Relaxed structures from a DFT study of Na on Zr's site in HfZrO4 (P21)

They can include metastable forms and reference structures, such as a clean host or a free molecule. Learned potentials proposed many of the starting structures, and made any amorphous part.

A periodic cell (Hf32NaO128Zr31, charge -1), relaxed in r2SCAN:
192
Lattice="10.1016 -10.1551 -0.0009 -10.1016 -10.1551 0.0009 -10.097 0 -10.5312" pbc="T T T"
Hf -13.959 -10.167 -10.352
Hf -8.924 -10.121 -10.368
Hf -3.858 -10.147 -10.361
Hf -13.923 -5.061 -10.376
Hf -8.905 -5.063 -10.354
Hf -13.952 -15.244 -10.346
Hf -8.992 -15.157 -10.329
Hf -19.031 -10.157 -10.323
O -2.84 -11.958 -9.851
O -2.872 -6.913 -9.852
O -7.935 -1.939 -9.899
O -12.944 -11.949 -9.831
O -7.89 -11.888 -9.847
O -12.897 -6.871 -9.832
O -7.889 -6.885 -9.841
O -7.651 -16.889 -9.564
O -5.215 -13.933 -9.355
O -0.282 -8.963 -9.385
O -10.365 -16.394 -9.272
O -10.291 -13.878 -9.33
O -15.335 -8.879 -9.312
O -10.289 -8.856 -9.326
O -5.254 -8.882 -9.342
O -10.284 -3.814 -9.332
O -5.23 -3.813 -9.336
O -5.091 -16.449 -9.171
O -0.193 -11.459 -9.135
O -15.325 -11.435 -9.134
O -10.286 -11.374 -9.147
O -5.224 -11.417 -9.122
O -10.263 -6.336 -9.114
O -5.229 -6.348 -9.118
O -7.923 -14.373 -8.682
O -7.958 -19.935 -8.608
O -12.978 -14.537 -8.606
O -2.865 -14.499 -8.622
O -2.913 -9.477 -8.599
O -12.989 -9.432 -8.606
O -7.945 -9.436 -8.605
O -7.937 -4.406 -8.591
O -7.286 -16.921 -8.106
Zr -13.955 -12.703 -8.055
Zr -3.83 -12.653 -8.068
Zr -8.923 -12.625 -8.075
Zr -13.967 -7.605 -8.06
Zr -8.904 -7.594 -8.06
Zr -3.855 -7.626 -8.065
Zr -8.892 -2.515 -8.08
Na -9.124 -17.889 -8.019
Zr -6.211 -15.12 -7.862
Zr -11.234 -15.27 -7.741
Zr -16.358 -10.171 -7.731
Zr -11.276 -10.123 -7.734
Zr -6.23 -10.14 -7.74
Zr -1.139 -10.114 -7.731
Zr -11.269 -5.053 -7.735
Zr -6.221 -5.071 -7.724
O -12.256 -11.958 -7.195
O -7.197 -11.973 -7.193
O -2.137 -11.983 -7.188
O -12.299 -6.873 -7.162
O -7.204 -6.905 -7.171
O -2.159 -6.926 -7.207
O -7.158 -1.902 -7.189
O -4.822 -13.957 -6.684
O -9.905 -13.923 -6.692
O -9.918 -8.861 -6.668
O -4.894 -8.879 -6.67
O -9.907 -3.811 -6.671
O -4.862 -3.81 -6.666
O -14.94 -8.871 -6.632
O -5.085 -16.508 -6.484
O -14.941 -11.428 -6.452
O -9.903 -11.389 -6.472
O -4.856 -11.419 -6.464
O 0.229 -11.449 -6.482
O 0.098 -8.958 -6.525
O -9.908 -6.341 -6.456
O -4.846 -6.345 -6.452
O 0.076 -6.256 -6.371
O -7.249 -14.505 -6.048
O -2.196 -14.497 -5.963
O -12.281 -9.409 -5.963
O -7.259 -9.403 -5.961
O -2.268 -9.399 -5.982
O 2.855 -9.362 -5.991
O -2.215 -4.298 -5.977
O -7.236 -4.358 -5.944
Hf -11.265 -12.692 -5.453
Hf -6.222 -12.706 -5.455
Hf -1.163 -12.688 -5.451
Hf -11.265 -7.607 -5.426
Hf -6.215 -7.609 -5.427
Hf -1.149 -7.62 -5.447
Hf -6.215 -2.545 -5.425
Hf -6.156 -17.867 -5.317
Hf -3.891 -15.252 -5.123
Hf -8.929 -15.214 -5.137
Hf -13.942 -10.174 -5.1
Hf -3.885 -10.156 -5.099
Hf -8.923 -10.143 -5.089
Hf 1.14 -10.114 -5.125
Hf -8.921 -5.071 -5.093
Hf -3.859 -5.068 -5.098
O 2.231 -6.869 -4.701
O -2.871 -17.048 -4.588
O -7.894 -11.957 -4.584
O -2.847 -11.959 -4.575
O 2.215 -11.939 -4.57
O -2.837 -6.857 -4.56
O -2.832 -1.798 -4.565
O -7.886 -6.867 -4.527
O -5.24 -13.981 -4.095
O -0.187 -13.947 -4.064
O -10.281 -8.865 -4.061
O -5.246 -8.882 -4.056
O -5.231 -3.806 -4.058
O -0.188 -3.795 -4.078
O -0.206 -8.862 -4.007
O 4.894 -8.906 -4.027
O -0.184 -16.489 -3.862
O -10.27 -11.412 -3.865
O -5.24 -11.437 -3.86
O -0.18 -11.401 -3.885
O 4.887 -11.421 -3.853
O -5.239 -6.347 -3.85
O -5.198 -16.525 -3.833
O -0.125 -6.335 -3.825
O -2.867 -19.596 -3.355
O -7.919 -14.519 -3.366
O -2.892 -14.542 -3.368
O 2.193 -9.409 -3.385
O 2.162 -14.512 -3.341
O -2.897 -9.451 -3.339
O -7.933 -9.448 -3.329
O -2.877 -4.37 -3.336
Zr -3.814 -17.767 -2.754
Zr -8.908 -12.678 -2.807
Zr -3.86 -12.689 -2.816
Zr 1.189 -12.665 -2.823
Zr -8.914 -7.596 -2.78
Zr -3.836 -7.595 -2.823
Zr 1.196 -7.599 -2.802
Zr -3.851 -2.531 -2.792
Zr -6.221 -15.223 -2.477
Zr -1.176 -15.207 -2.466
Zr -6.229 -10.15 -2.454
Zr 3.869 -10.152 -2.456
Zr -1.176 -10.126 -2.47
Zr -1.151 -5.062 -2.477
Zr -11.27 -10.137 -2.448
Zr -6.235 -5.058 -2.448
O 2.916 -6.912 -1.959
O -2.117 -17.037 -1.922
O -7.193 -11.984 -1.934
O -2.154 -11.983 -1.94
O 2.893 -11.977 -1.929
O -2.127 -6.913 -1.932
O -2.147 -1.831 -1.924
O -7.221 -6.886 -1.804
O -4.857 -13.959 -1.419
O 0.183 -13.937 -1.393
O -9.919 -8.861 -1.405
O -4.84 -8.878 -1.389
O 0.206 -8.864 -1.402
O 5.231 -8.882 -1.407
O -4.859 -3.803 -1.403
O 0.214 -3.797 -1.411
O -4.839 -16.497 -1.193
O 0.277 -16.487 -1.215
O -9.899 -11.412 -1.209
O -4.843 -11.415 -1.203
O 0.202 -11.398 -1.218
O 5.242 -11.421 -1.194
O -4.8 -6.339 -1.226
O 0.218 -6.33 -1.186
O -2.197 -14.475 -0.707
O 2.844 -14.47 -0.711
O -7.245 -9.371 -0.684
O -2.181 -9.422 -0.693
O 2.85 -9.399 -0.715
O 7.871 -9.401 -0.739
O 2.882 -4.375 -0.708
O -2.155 -4.337 -0.711
Hf -6.212 -12.711 -0.176
Hf -1.178 -12.658 -0.186
Hf 3.861 -12.679 -0.172
Hf -6.108 -7.628 -0.191
Hf -1.148 -7.6 -0.171
Hf 3.892 -7.606 -0.174
Hf -1.145 -2.528 -0.168
Hf -1.121 -17.751 -0.129

A periodic cell (Hf32NaO128Zr31, charge -2, atomic moments summing to 0.8 μB), relaxed in r2SCAN:
192
Lattice="10.1016 -10.1551 -0.0009 -10.1016 -10.1551 0.0009 -10.097 0 -10.5312" pbc="T T T"
Hf -13.985 -10.145 -10.351
Hf -8.924 -10.129 -10.357
Hf -3.861 -10.143 -10.352
Hf -8.914 -5.065 -10.351
Hf -8.916 -15.26 -10.32
Hf -13.952 -15.244 -10.348
Hf -19.04 -10.142 -10.315
Hf -13.967 -5.064 -10.35
O -7.796 -16.892 -9.864
O -2.892 -6.924 -9.857
O -7.936 -1.917 -9.887
O -2.849 -11.957 -9.843
O -12.939 -11.946 -9.83
O -7.883 -11.903 -9.831
O -12.943 -6.861 -9.816
O -7.897 -6.881 -9.841
O -0.279 -8.953 -9.376
O -10.414 -16.403 -9.272
O -10.26 -13.898 -9.316
O -5.225 -13.941 -9.343
O -15.352 -8.871 -9.316
O -10.295 -8.858 -9.321
O -5.259 -8.881 -9.336
O -10.293 -3.811 -9.327
O -5.232 -3.812 -9.334
O -5.21 -16.485 -9.068
O -0.194 -11.45 -9.127
O -15.326 -11.433 -9.131
O -10.279 -11.381 -9.132
O -5.224 -11.416 -9.114
O -10.273 -6.335 -9.117
O -5.235 -6.345 -9.121
O -7.937 -19.888 -8.615
O -12.977 -14.538 -8.604
O -2.883 -14.511 -8.596
O -7.904 -14.438 -8.617
O -2.908 -9.47 -8.594
O -12.992 -9.438 -8.605
O -7.947 -9.436 -8.6
O -7.944 -4.401 -8.592
Na -8.954 -17.821 -8.076
Zr -13.95 -12.698 -8.06
Zr -3.836 -12.655 -8.062
Zr -8.922 -12.647 -8.069
Zr -8.908 -7.592 -8.057
Zr -3.854 -7.622 -8.065
Zr -8.898 -2.513 -8.076
Zr -13.958 -7.6 -8.041
Zr -11.223 -15.266 -7.747
Zr -6.222 -15.152 -7.745
Zr -16.357 -10.167 -7.723
Zr -11.282 -10.124 -7.729
Zr -6.233 -10.139 -7.733
Zr -1.118 -10.085 -7.728
Zr -11.27 -5.055 -7.732
Zr -6.221 -5.065 -7.725
O -12.255 -11.958 -7.19
O -7.199 -11.972 -7.177
O -2.139 -11.973 -7.185
O -12.238 -6.903 -7.184
O -7.197 -6.91 -7.188
O -2.168 -6.916 -7.199
O -7.162 -1.901 -7.195
O -7.198 -16.963 -7.091
O -9.899 -13.921 -6.671
O -4.858 -13.933 -6.67
O -14.961 -8.862 -6.651
O -9.915 -8.865 -6.664
O -4.891 -8.874 -6.668
O -9.908 -3.8 -6.672
O -4.862 -3.806 -6.669
O -14.936 -11.425 -6.451
O -9.907 -11.394 -6.465
O -4.85 -11.407 -6.457
O 0.228 -11.43 -6.479
O 0.133 -8.923 -6.54
O -9.893 -6.33 -6.465
O -4.849 -6.339 -6.454
O -4.819 -16.488 -6.449
O 0.077 -6.245 -6.36
O -7.246 -14.486 -5.969
O -2.19 -14.481 -5.961
O -12.3 -9.397 -5.963
O -7.256 -9.406 -5.959
O -2.251 -9.393 -5.979
O -2.215 -4.289 -5.971
O 2.887 -9.42 -5.941
O -7.234 -4.354 -5.949
Hf -6.161 -17.786 -5.395
Hf -11.276 -12.686 -5.445
Hf -6.216 -12.675 -5.428
Hf -1.16 -12.67 -5.447
Hf -11.26 -7.599 -5.429
Hf -6.219 -7.603 -5.43
Hf -1.146 -7.615 -5.448
Hf -6.218 -2.537 -5.428
Hf -8.952 -15.207 -5.106
Hf -3.86 -15.222 -5.088
Hf -13.967 -10.155 -5.092
Hf -8.926 -10.143 -5.087
Hf -3.876 -10.141 -5.094
Hf 1.154 -10.104 -5.121
Hf -8.922 -5.062 -5.096
Hf -3.855 -5.07 -5.097
O -2.834 -17.021 -4.555
O -7.902 -11.953 -4.568
O 2.206 -11.952 -4.571
O -2.847 -11.949 -4.567
O -7.902 -6.869 -4.571
O 2.229 -6.857 -4.63
O -2.837 -1.785 -4.555
O -2.834 -6.857 -4.548
O -5.237 -13.954 -4.071
O -0.188 -13.941 -4.072
O -10.29 -8.868 -4.064
O -5.247 -8.871 -4.061
O -5.232 -3.799 -4.062
O -0.201 -3.791 -4.062
O -0.214 -8.856 -4.005
O 4.883 -8.884 -4.041
O -0.179 -16.483 -3.874
O -10.276 -11.41 -3.857
O -5.236 -11.417 -3.855
O -0.18 -11.396 -3.875
O 4.878 -11.413 -3.852
O -5.225 -6.335 -3.854
O -5.207 -16.5 -3.847
O -0.138 -6.328 -3.807
O 2.162 -9.422 -3.351
O -2.878 -19.592 -3.348
O -7.938 -14.513 -3.335
O -2.883 -14.514 -3.338
O 2.162 -14.514 -3.347
O -7.941 -9.454 -3.338
O -2.899 -9.444 -3.333
O -2.885 -4.363 -3.331
Zr -3.831 -17.758 -2.769
Zr -8.916 -12.671 -2.79
Zr -3.859 -12.673 -2.795
Zr 1.186 -12.669 -2.808
Zr -8.912 -7.594 -2.791
Zr -3.869 -7.596 -2.792
Zr 1.18 -7.605 -2.78
Zr -3.86 -2.522 -2.789
Zr -6.227 -15.213 -2.472
Zr -1.164 -15.211 -2.46
Zr -1.183 -10.13 -2.46
Zr 3.866 -10.134 -2.466
Zr -6.237 -5.06 -2.454
Zr -1.177 -5.061 -2.458
Zr -11.277 -10.132 -2.446
Zr -6.234 -10.132 -2.448
O -7.179 -6.917 -1.955
O -2.138 -17.037 -1.91
O -7.195 -11.987 -1.931
O -2.153 -11.976 -1.924
O 2.892 -11.96 -1.928
O -2.156 -6.902 -1.911
O 2.903 -6.903 -1.946
O -2.149 -1.835 -1.919
O -4.862 -13.955 -1.409
O 0.173 -13.94 -1.409
O -9.925 -8.863 -1.405
O -4.857 -8.881 -1.398
O 0.187 -8.864 -1.385
O 5.226 -8.871 -1.403
O -4.859 -3.795 -1.403
O 0.19 -3.799 -1.399
O -4.853 -16.489 -1.198
O 0.249 -16.487 -1.249
O -9.905 -11.411 -1.199
O -4.85 -11.414 -1.195
O 0.201 -11.4 -1.201
O 5.243 -11.409 -1.193
O -4.855 -6.33 -1.171
O 0.197 -6.335 -1.174
O -2.198 -14.478 -0.695
O 2.84 -14.438 -0.73
O -7.265 -9.396 -0.698
O -2.199 -9.405 -0.688
O 2.844 -9.391 -0.706
O 7.872 -9.414 -0.729
O 2.871 -4.364 -0.698
O -2.194 -4.336 -0.686
Hf -6.218 -12.703 -0.169
Hf -1.16 -12.685 -0.167
Hf 3.869 -12.682 -0.172
Hf -1.176 -7.599 -0.155
Hf 3.889 -7.603 -0.169
Hf -1.159 -2.525 -0.159
Hf -1.124 -17.746 -0.132
Hf -6.251 -7.599 -0.147

A periodic cell (Hf32NaO128Zr31, charge +1, atomic moments summing to 1.7 μB), relaxed in r2SCAN:
192
Lattice="10.1016 -10.1551 -0.0009 -10.1016 -10.1551 0.0009 -10.097 0 -10.5312" pbc="T T T"
Hf -13.947 -15.263 -10.353
Hf -9.03 -15.119 -10.37
Hf -19.113 -10.144 -10.413
Hf -8.933 -10.13 -10.367
Hf -3.867 -10.149 -10.365
Hf -13.937 -5.06 -10.379
Hf -8.916 -5.066 -10.352
Hf -13.947 -10.184 -10.343
O -2.865 -11.973 -9.854
O -2.87 -6.918 -9.853
O -7.886 -1.791 -9.863
O -12.941 -11.953 -9.828
O -7.904 -11.924 -9.845
O -12.957 -6.885 -9.831
O -7.894 -6.869 -9.833
O -7.782 -17.008 -9.641
O -0.229 -8.938 -9.378
O -10.357 -16.389 -9.286
O -10.305 -13.87 -9.328
O -5.234 -13.939 -9.334
O -15.374 -8.92 -9.296
O -10.301 -8.86 -9.329
O -5.257 -8.887 -9.34
O -10.28 -3.802 -9.327
O -5.216 -3.831 -9.345
O -5.187 -16.485 -9.159
O -0.226 -11.458 -9.172
O -15.304 -11.47 -9.128
O -10.286 -11.377 -9.146
O -5.234 -11.42 -9.127
O -5.232 -6.355 -9.117
O -10.289 -6.335 -9.118
O -7.952 -14.469 -8.659
O -12.973 -14.554 -8.611
O -2.885 -14.511 -8.623
O -18.128 -10.093 -8.588
O -2.906 -9.478 -8.608
O -13.004 -9.435 -8.599
O -7.951 -9.441 -8.612
O -7.929 -4.349 -8.609
O -7.226 -17.04 -8.365
Zr -8.93 -12.639 -8.07
Zr -3.83 -12.645 -8.071
Zr -13.972 -7.625 -8.053
Zr -8.916 -7.598 -8.064
Zr -3.863 -7.629 -8.06
Zr -8.913 -2.485 -8.051
Na -9.178 -17.831 -7.956
Zr -13.93 -12.747 -8.048
Zr -6.202 -15.059 -7.813
Zr -11.235 -15.271 -7.738
Zr -16.262 -10.243 -7.681
Zr -11.273 -10.13 -7.734
Zr -6.238 -10.147 -7.743
Zr -1.152 -10.12 -7.736
Zr -6.236 -5.073 -7.731
Zr -11.277 -5.048 -7.732
O -12.256 -11.963 -7.193
O -7.192 -12.006 -7.201
O -2.135 -11.984 -7.192
O -12.333 -6.864 -7.158
O -7.219 -6.902 -7.174
O -2.151 -6.93 -7.211
O -7.135 -1.947 -7.173
O -4.821 -13.956 -6.676
O -9.908 -13.93 -6.684
O -9.927 -8.862 -6.671
O -4.9 -8.885 -6.674
O -9.909 -3.804 -6.672
O -4.867 -3.822 -6.663
O -14.933 -8.893 -6.611
O -5.168 -16.525 -6.508
O 0.225 -11.453 -6.486
O -9.899 -11.397 -6.479
O -4.862 -11.423 -6.463
O 0.091 -8.969 -6.532
O -4.849 -6.355 -6.457
O -9.927 -6.34 -6.464
O -14.945 -11.435 -6.449
O 0.093 -6.267 -6.379
O 2.819 -9.328 -6.09
O -7.255 -14.509 -6.044
O -2.205 -14.498 -5.962
O -12.283 -9.415 -5.963
O -7.266 -9.413 -5.966
O -2.272 -9.403 -5.985
O -2.219 -4.303 -5.982
O -7.24 -4.379 -5.936
Hf -11.268 -12.697 -5.452
Hf -6.223 -12.698 -5.44
Hf -1.173 -12.692 -5.447
Hf -11.275 -7.611 -5.43
Hf -6.222 -7.615 -5.433
Hf -1.157 -7.626 -5.448
Hf -6.224 -2.576 -5.406
Hf -6.173 -17.881 -5.29
Hf -3.892 -15.262 -5.113
Hf -8.943 -15.214 -5.124
Hf -13.929 -10.183 -5.081
Hf -3.892 -10.156 -5.104
Hf -8.932 -10.144 -5.095
Hf 1.132 -10.112 -5.125
Hf -8.931 -5.079 -5.097
Hf -3.866 -5.079 -5.1
O 2.223 -6.867 -4.705
O -2.895 -17.06 -4.594
O -7.894 -11.955 -4.575
O -2.858 -11.963 -4.578
O 2.214 -11.929 -4.573
O -2.842 -6.866 -4.563
O -2.835 -1.804 -4.56
O -7.901 -6.877 -4.533
O -5.248 -13.991 -4.094
O -0.194 -13.948 -4.063
O -10.292 -8.869 -4.066
O -5.258 -8.893 -4.058
O -0.197 -3.798 -4.072
O -0.208 -8.865 -4.011
O 4.888 -8.925 -4.021
O -5.234 -3.824 -4.048
O -0.202 -16.493 -3.872
O -10.277 -11.418 -3.873
O -5.248 -11.446 -3.855
O -0.186 -11.398 -3.895
O 4.884 -11.437 -3.852
O -5.246 -6.357 -3.857
O -5.214 -16.532 -3.831
O -0.133 -6.338 -3.83
O -2.905 -14.552 -3.377
O -7.926 -14.52 -3.365
O 2.212 -9.393 -3.422
O -2.877 -19.595 -3.35
O 2.156 -14.516 -3.339
O -7.948 -9.455 -3.327
O -2.906 -9.454 -3.341
O -2.884 -4.382 -3.336
Zr -8.918 -12.691 -2.814
Zr -3.855 -12.694 -2.826
Zr 1.184 -12.663 -2.834
Zr -8.922 -7.596 -2.8
Zr -3.836 -7.599 -2.84
Zr 1.186 -7.602 -2.798
Zr -3.859 -2.546 -2.789
Zr -3.831 -17.766 -2.748
Zr -6.235 -15.224 -2.472
Zr -1.184 -15.209 -2.474
Zr -6.254 -10.174 -2.472
Zr 3.868 -10.162 -2.453
Zr -11.292 -10.147 -2.47
Zr -1.182 -10.126 -2.474
Zr -6.241 -5.07 -2.452
Zr -1.161 -5.072 -2.477
O -2.129 -17.037 -1.923
O -7.21 -11.989 -1.908
O -2.159 -11.984 -1.945
O 2.887 -11.987 -1.927
O -2.136 -6.921 -1.93
O 2.899 -6.9 -1.949
O -2.155 -1.837 -1.925
O -7.217 -6.907 -1.822
O -4.862 -13.961 -1.419
O 0.177 -13.931 -1.399
O -9.939 -8.866 -1.422
O -4.857 -8.897 -1.393
O 0.194 -8.863 -1.401
O 5.227 -8.885 -1.403
O -4.871 -3.813 -1.391
O 0.193 -3.8 -1.407
O -4.854 -16.499 -1.192
O 0.271 -16.487 -1.228
O -9.908 -11.425 -1.223
O -4.84 -11.422 -1.202
O 0.198 -11.397 -1.226
O 5.237 -11.425 -1.197
O -4.801 -6.351 -1.231
O 0.205 -6.334 -1.185
O -2.199 -14.476 -0.715
O 2.842 -14.496 -0.694
O -7.276 -9.376 -0.675
O -2.193 -9.425 -0.691
O 2.838 -9.403 -0.723
O 7.881 -9.412 -0.728
O -2.179 -4.351 -0.701
O 2.854 -4.324 -0.707
Hf -6.087 -7.686 -0.252
Hf -6.152 -12.72 -0.186
Hf -1.182 -12.651 -0.192
Hf 3.86 -12.681 -0.175
Hf -1.166 -7.601 -0.171
Hf 3.882 -7.612 -0.167
Hf -1.171 -2.539 -0.167
Hf -1.134 -17.748 -0.139

A periodic cell (Hf32NaO128Zr31, atomic moments summing to 0.8 μB), relaxed in r2SCAN:
192
Lattice="10.1016 -10.1551 -0.0009 -10.1016 -10.1551 0.0009 -10.097 0 -10.5312" pbc="T T T"
Hf -13.948 -15.256 -10.352
Hf -19.111 -10.134 -10.411
Hf -8.929 -10.12 -10.37
Hf -3.866 -10.148 -10.363
Hf -13.935 -5.063 -10.377
Hf -8.911 -5.06 -10.355
Hf -9.001 -15.157 -10.333
Hf -13.951 -10.162 -10.346
O -2.863 -11.966 -9.854
O -2.884 -6.919 -9.858
O -7.883 -1.779 -9.857
O -12.941 -11.949 -9.834
O -7.895 -11.89 -9.847
O -12.909 -6.881 -9.831
O -7.886 -6.863 -9.835
O -7.672 -16.918 -9.559
O -5.227 -13.939 -9.35
O -0.243 -8.94 -9.385
O -10.387 -16.385 -9.282
O -10.296 -13.875 -9.33
O -15.374 -8.899 -9.286
O -10.295 -8.852 -9.329
O -5.258 -8.882 -9.343
O -10.27 -3.797 -9.332
O -5.217 -3.82 -9.346
O -5.103 -16.456 -9.176
O -0.221 -11.457 -9.164
O -15.305 -11.455 -9.13
O -10.288 -11.371 -9.148
O -5.232 -11.417 -9.121
O -10.267 -6.326 -9.116
O -5.235 -6.347 -9.118
O -7.937 -14.39 -8.677
O -12.977 -14.547 -8.611
O -2.868 -14.5 -8.627
O -18.133 -10.063 -8.583
O -2.907 -9.471 -8.608
O -13.002 -9.431 -8.603
O -7.947 -9.428 -8.612
O -7.924 -4.343 -8.611
O -7.29 -16.958 -8.11
Zr -13.929 -12.733 -8.055
Zr -3.842 -12.659 -8.067
Zr -8.928 -12.627 -8.076
Zr -13.969 -7.6 -8.063
Zr -8.91 -7.591 -8.061
Zr -3.864 -7.625 -8.062
Na -9.182 -17.818 -7.991
Zr -8.915 -2.484 -8.05
Zr -6.226 -15.133 -7.862
Zr -11.237 -15.265 -7.737
Zr -16.267 -10.222 -7.686
Zr -11.275 -10.12 -7.735
Zr -6.238 -10.142 -7.74
Zr -1.153 -10.118 -7.734
Zr -6.232 -5.064 -7.73
Zr -11.275 -5.048 -7.736
O -12.255 -11.957 -7.195
O -7.205 -11.973 -7.191
O -2.141 -11.984 -7.193
O -12.309 -6.868 -7.162
O -7.215 -6.893 -7.171
O -2.163 -6.928 -7.211
O -7.137 -1.937 -7.178
O -4.832 -13.969 -6.686
O -9.909 -13.921 -6.689
O -9.923 -8.857 -6.672
O -4.899 -8.881 -6.67
O -9.908 -3.802 -6.673
O -4.867 -3.813 -6.667
O -14.93 -8.889 -6.622
O -5.097 -16.523 -6.488
O 0.221 -11.451 -6.483
O -14.944 -11.428 -6.454
O -9.906 -11.387 -6.472
O -4.863 -11.424 -6.461
O 0.095 -8.962 -6.537
O -9.916 -6.336 -6.458
O -4.85 -6.346 -6.455
O 0.065 -6.255 -6.368
O 2.835 -9.356 -6.064
O -7.256 -14.508 -6.048
O -2.202 -14.497 -5.964
O -12.281 -9.409 -5.962
O -7.266 -9.399 -5.962
O -2.272 -9.405 -5.983
O -2.225 -4.291 -5.982
O -7.239 -4.37 -5.94
Hf -11.266 -12.691 -5.452
Hf -6.229 -12.711 -5.458
Hf -1.176 -12.691 -5.449
Hf -11.272 -7.604 -5.428
Hf -6.22 -7.606 -5.429
Hf -1.162 -7.624 -5.446
Hf -6.225 -2.565 -5.411
Hf -6.171 -17.869 -5.322
Hf -3.9 -15.253 -5.127
Hf -8.937 -15.213 -5.137
Hf -13.933 -10.171 -5.087
Hf -3.896 -10.153 -5.099
Hf -8.928 -10.14 -5.092
Hf 1.133 -10.112 -5.126
Hf -8.928 -5.073 -5.093
Hf -3.863 -5.073 -5.098
O 2.223 -6.871 -4.707
O -2.883 -17.05 -4.59
O -7.894 -11.954 -4.576
O -2.857 -11.958 -4.579
O 2.211 -11.933 -4.574
O -2.844 -6.861 -4.56
O -2.833 -1.792 -4.563
O -7.894 -6.868 -4.525
O -5.246 -13.981 -4.095
O -0.193 -13.946 -4.064
O -10.289 -8.866 -4.066
O -5.257 -8.882 -4.052
O -5.233 -3.814 -4.053
O -0.192 -3.794 -4.077
O -0.209 -8.863 -4.014
O 4.882 -8.907 -4.033
O -0.193 -16.489 -3.865
O -10.275 -11.413 -3.868
O -0.183 -11.398 -3.891
O 4.884 -11.424 -3.856
O -5.245 -6.35 -3.852
O -5.214 -16.521 -3.838
O -5.249 -11.434 -3.849
O -0.13 -6.337 -3.826
O -2.882 -19.587 -3.353
O -7.924 -14.516 -3.367
O -2.9 -14.543 -3.373
O 2.204 -9.396 -3.414
O 2.159 -14.51 -3.343
O -2.906 -9.453 -3.339
O -7.941 -9.448 -3.322
O -2.881 -4.371 -3.338
Zr -3.832 -17.754 -2.758
Zr -8.911 -12.683 -2.816
Zr -3.854 -12.688 -2.828
Zr 1.183 -12.665 -2.824
Zr -8.917 -7.591 -2.788
Zr -3.845 -7.597 -2.821
Zr 1.19 -7.597 -2.803
Zr -3.861 -2.537 -2.792
Zr -6.231 -15.216 -2.478
Zr -1.182 -15.205 -2.47
Zr 3.866 -10.154 -2.457
Zr -11.295 -10.141 -2.47
Zr -6.241 -10.148 -2.45
Zr -1.182 -10.125 -2.474
Zr -1.157 -5.065 -2.478
Zr -6.24 -5.061 -2.446
O 2.903 -6.892 -1.952
O -2.132 -17.033 -1.922
O -7.211 -11.971 -1.9
O -2.154 -11.984 -1.945
O 2.887 -11.975 -1.931
O -2.133 -6.915 -1.934
O -2.156 -1.832 -1.927
O -7.227 -6.885 -1.802
O -4.862 -13.952 -1.42
O 0.18 -13.939 -1.395
O -9.944 -8.864 -1.424
O -4.856 -8.884 -1.376
O 0.201 -8.863 -1.408
O 5.228 -8.878 -1.41
O -4.865 -3.805 -1.4
O 0.205 -3.793 -1.411
O -4.854 -16.489 -1.197
O 0.267 -16.492 -1.22
O -9.911 -11.419 -1.219
O -4.836 -11.415 -1.2
O 0.199 -11.397 -1.222
O 5.234 -11.419 -1.196
O -4.806 -6.342 -1.228
O 0.213 -6.328 -1.187
O -2.202 -14.474 -0.712
O 2.839 -14.474 -0.708
O -7.281 -9.351 -0.659
O -2.185 -9.422 -0.693
O 2.84 -9.39 -0.726
O 7.876 -9.411 -0.732
O -2.161 -4.345 -0.707
O 2.859 -4.315 -0.709
Hf -6.152 -12.708 -0.187
Hf -1.175 -12.657 -0.19
Hf 3.856 -12.681 -0.171
Hf -6.117 -7.626 -0.189
Hf -1.153 -7.596 -0.175
Hf 3.885 -7.605 -0.171
Hf -1.173 -2.538 -0.167
Hf -1.139 -17.741 -0.138

A periodic cell (Hf16NaO64Zr15, charge +1, net moment 2 μB), relaxed in HSE06:
96
Lattice="-0.0046 0 10.5321 10.0993 0 5.2652 -0.0023 10.1551 5.266" pbc="T T T"
O 2.099 0.049 1.937
Na 0.884 2.506 2.615
O 5.279 1.273 3.924
O 0.2 6.398 3.852
O 0.08 1.196 4.012
O 0.077 3.918 4.181
O 2.82 0.852 4.427
O 7.933 0.722 4.553
Hf 3.93 2.435 5.268
Hf 1.142 0.06 5.42
Hf 1.162 5.113 5.442
O 7.162 3.205 5.934
O 2.217 3.3 5.891
O 2.203 8.385 5.963
O 9.884 1.233 6.436
O 4.89 1.224 6.529
O 4.875 6.299 6.461
O 4.867 3.771 6.74
O 2.235 0.801 7.129
O 7.24 0.708 7.201
O 7.22 5.747 7.17
O 2.198 5.842 7.19
Zr 1.18 2.571 7.743
Zr 1.187 7.69 7.737
Zr 6.291 2.53 7.757
Zr 6.272 7.55 7.751
Zr 8.97 0.043 8.072
Zr 3.851 5.094 8.095
Zr 8.976 5.059 8.071
Zr 3.969 10.074 8.147
O 7.957 3.252 8.59
O 2.94 8.239 8.649
O 7.919 8.353 8.604
O 2.868 3.279 8.702
O 0.169 1.313 9.102
O 5.21 1.253 9.133
O 5.224 6.331 9.135
O 0.182 6.369 9.136
O 0.236 3.817 9.332
O 5.298 3.792 9.324
O 0.223 8.874 9.303
O 5.238 8.883 9.363
O 2.807 0.788 9.834
O 7.823 0.766 9.821
O 7.894 5.851 9.799
O 2.855 5.77 9.867
Hf 4.007 2.47 10.28
Hf 8.933 2.541 10.382
Hf 3.848 7.592 10.393
Hf 8.929 7.619 10.356
Hf 1.072 0.022 10.645
Hf 6.271 5.089 10.695
Hf 1.06 5.19 10.701
Hf 6.288 10.14 10.727
O 7.234 8.332 11.239
O 7.237 3.29 11.267
O 2.212 8.422 11.256
O 2.305 3.287 11.472
O 4.813 1.24 11.787
O 9.907 1.315 11.806
O 4.891 6.36 11.763
O 9.918 6.37 11.755
O 4.89 3.829 11.937
O 9.873 8.868 11.902
O 9.947 3.83 12.007
O 4.879 8.878 11.987
O 2.171 5.866 12.414
O 7.193 0.756 12.471
O 7.239 5.82 12.455
O 2.845 3.269 12.69
Zr 6.227 2.548 13.021
Zr 1.163 7.675 12.983
Zr 6.277 7.655 13.011
Zr 8.896 0.037 13.324
Zr 8.916 5.101 13.34
Zr 3.909 5.252 13.266
Zr 3.836 10.115 13.347
O 7.857 3.328 13.925
O 2.873 8.335 13.905
O 7.935 8.376 13.888
O 5.274 6.362 14.394
O 4.92 3.797 14.567
O 0.172 8.918 14.552
O 5.223 8.888 14.628
O 2.85 5.807 15.029
O 7.904 5.833 15.106
Hf 3.917 7.589 15.649
Hf 8.91 7.658 15.618
Hf 8.953 2.566 15.67
Hf 6.227 5.029 15.972
Hf 6.236 10.127 16
O 7.246 8.36 16.528
O 9.909 6.455 17.025
O 9.803 3.943 17.064
O 4.886 8.822 17.249
O 9.912 8.954 17.179
